Relaxed point defects in Cu2In2SeS3 (C2)

Each is one defect in a periodic cell, named by the atoms that it adds and removes. Nearby atoms may have rearranged, and its site needn't be the most stable one. Unless it was free, the lattice is the bulk crystal's, which may come from another functional.

One interstitial Zn atom (Cu12In12S18Se6Zn, charge +2), relaxed in r2SCAN:
49
Lattice="-3.8115 8.3863 -5.008 3.8115 8.3863 5.008 4.9406 0 -10.0207" pbc="T T T"
Cu 1.834 8.399 -13.05
S 2.561 6.945 -11.46
S 2.464 12.518 -11.439
Se 4.858 15.553 -10.006
In 3.164 2.542 -9.417
In 3.048 8.297 -9.402
In 2.972 13.873 -9.418
S 1.078 9.642 -8.666
Cu 5.554 5.587 -8.041
Cu -0.667 8.258 -8.033
Cu 5.605 11.131 -8.038
S 3.663 12.279 -7.626
S 3.72 1.125 -7.474
S 3.665 6.771 -7.534
Cu 1.758 11.113 -7.057
Cu 1.747 5.592 -7.029
S -0.017 12.436 -6.481
S 6.27 9.666 -6.42
S -0.049 6.888 -6.25
In 4.519 13.813 -5.927
In 4.349 8.256 -5.656
In 4.376 2.689 -5.646
Se 2.458 4.321 -5.053
Se 2.481 15.336 -5.061
Se 2.49 9.956 -5.035
In 0.341 13.82 -4.484
In 0.597 2.658 -4.393
In 0.631 8.375 -4.252
S 5.029 12.525 -3.772
S -1.347 9.738 -3.658
S 4.887 6.903 -3.626
Cu 3.12 5.554 -3.05
Cu 3.218 11.238 -3.071
Zn 3.15 13.915 -3.125
S 1.233 1.093 -2.565
S 1.246 6.744 -2.506
S 1.3 12.488 -2.482
Cu 5.547 8.477 -2.141
Cu -0.631 5.555 -1.969
Cu -0.751 11.156 -1.996
S 3.806 9.733 -1.416
In 1.883 2.622 -0.721
In 1.891 8.295 -0.669
In 1.784 13.881 -0.354
Se 0.019 4.281 -0.002
Se 0.004 9.934 -0.044
S 2.389 6.926 1.362
S 2.486 12.423 1.476
Cu 3.116 8.372 2.968

One interstitial Zn atom (Cu12In12S18Se6Zn), relaxed in r2SCAN:
49
Lattice="-3.8115 8.3863 -5.008 3.8115 8.3863 5.008 4.9406 0 -10.0207" pbc="T T T"
Cu 1.996 8.183 -13.005
S 2.561 6.748 -11.349
In 3.214 2.355 -9.552
In 3.026 8.235 -9.413
In 3.066 13.872 -9.385
S 1.166 9.7 -8.643
Cu 5.599 5.54 -8.089
Cu -0.633 8.379 -8.091
Cu 5.65 11.17 -8.084
S 3.707 6.727 -7.56
S 3.966 1.014 -7.477
S 3.772 12.363 -7.525
Cu 1.804 5.666 -6.973
Cu 1.881 11.175 -7.042
S 6.458 9.531 -6.729
S 0.073 12.465 -6.467
S 6.192 4.157 -6.368
S 0.022 7.058 -6.34
In 4.529 8.272 -5.787
In 4.364 2.628 -5.672
In 4.294 13.925 -5.644
Se 2.481 4.306 -5.065
Se 2.399 15.646 -5.145
Se 2.58 9.916 -5.015
In 0.635 13.888 -4.496
In 0.587 2.723 -4.344
In 0.63 8.304 -4.307
S 4.958 6.953 -3.692
Zn 4.721 10.753 -3.677
S -1.327 9.669 -3.633
S 4.213 12.985 -3.37
Cu 3.224 5.564 -3.082
Cu 2.615 11.249 -2.677
S 1.288 1.16 -2.554
S 1.293 6.708 -2.528
S 0.838 12.494 -2.441
Cu 5.621 8.589 -2.184
Cu -0.577 5.477 -2.026
Cu -0.915 11.106 -1.942
S 3.754 9.76 -1.384
In 1.982 2.648 -0.664
In 1.959 13.92 -0.707
In 1.851 8.227 -0.643
Se 0.031 4.209 -0.031
Se -0.032 9.889 -0.045
Se 0.031 15.499 -0.012
S 2.464 6.807 1.273
S 2.463 12.519 1.31
Cu 3.305 8.199 2.866

One interstitial Zn atom (Cu12In12S18Se6Zn, charge +1, atomic moments summing to 0.7 μB), relaxed in r2SCAN:
49
Lattice="-3.8115 8.3863 -5.008 3.8115 8.3863 5.008 4.9406 0 -10.0207" pbc="T T T"
Cu 1.866 8.344 -13.047
S 2.501 6.887 -11.424
Se 4.898 9.931 -10.062
In 3.088 2.592 -9.479
In 3.005 8.287 -9.431
In 3.07 13.86 -9.408
S 1.133 9.723 -8.629
Cu 5.605 5.561 -8.079
Cu 5.632 11.199 -8.097
Cu -0.642 8.413 -8.023
S 3.688 6.729 -7.604
S 3.82 1.164 -7.491
S 3.735 12.363 -7.538
Cu 1.78 5.606 -7.007
Cu 1.827 11.214 -7.041
S 6.38 9.687 -6.6
S 6.268 4.148 -6.416
S 0.015 6.939 -6.414
S 0.029 12.492 -6.423
In 4.485 8.229 -5.839
In 4.366 13.897 -5.691
In 4.395 2.703 -5.636
Se 2.487 4.346 -5.04
Se 2.497 9.882 -5.04
Se 2.474 15.525 -5.012
In 0.558 8.261 -4.375
In 0.544 13.905 -4.449
In 0.595 2.771 -4.311
S 4.924 6.893 -3.69
S -1.34 9.705 -3.649
S 4.923 12.569 -3.642
Zn 4.624 9.838 -3.532
Cu 3.164 5.575 -3.032
Cu 2.999 11.469 -2.922
S 1.26 1.178 -2.536
S 1.247 6.742 -2.532
S 1.081 12.455 -2.498
Cu -0.663 5.577 -2.025
Cu 5.732 8.298 -2.032
Cu -0.756 11.162 -2.012
S 3.733 9.757 -1.296
In 1.928 2.674 -0.659
In 1.899 13.93 -0.658
In 1.804 8.247 -0.645
Se -0.004 4.288 -0.044
Se -0.013 15.539 -0.022
S 2.436 6.895 1.333
S 2.451 12.546 1.339
Cu 3.196 8.336 2.927
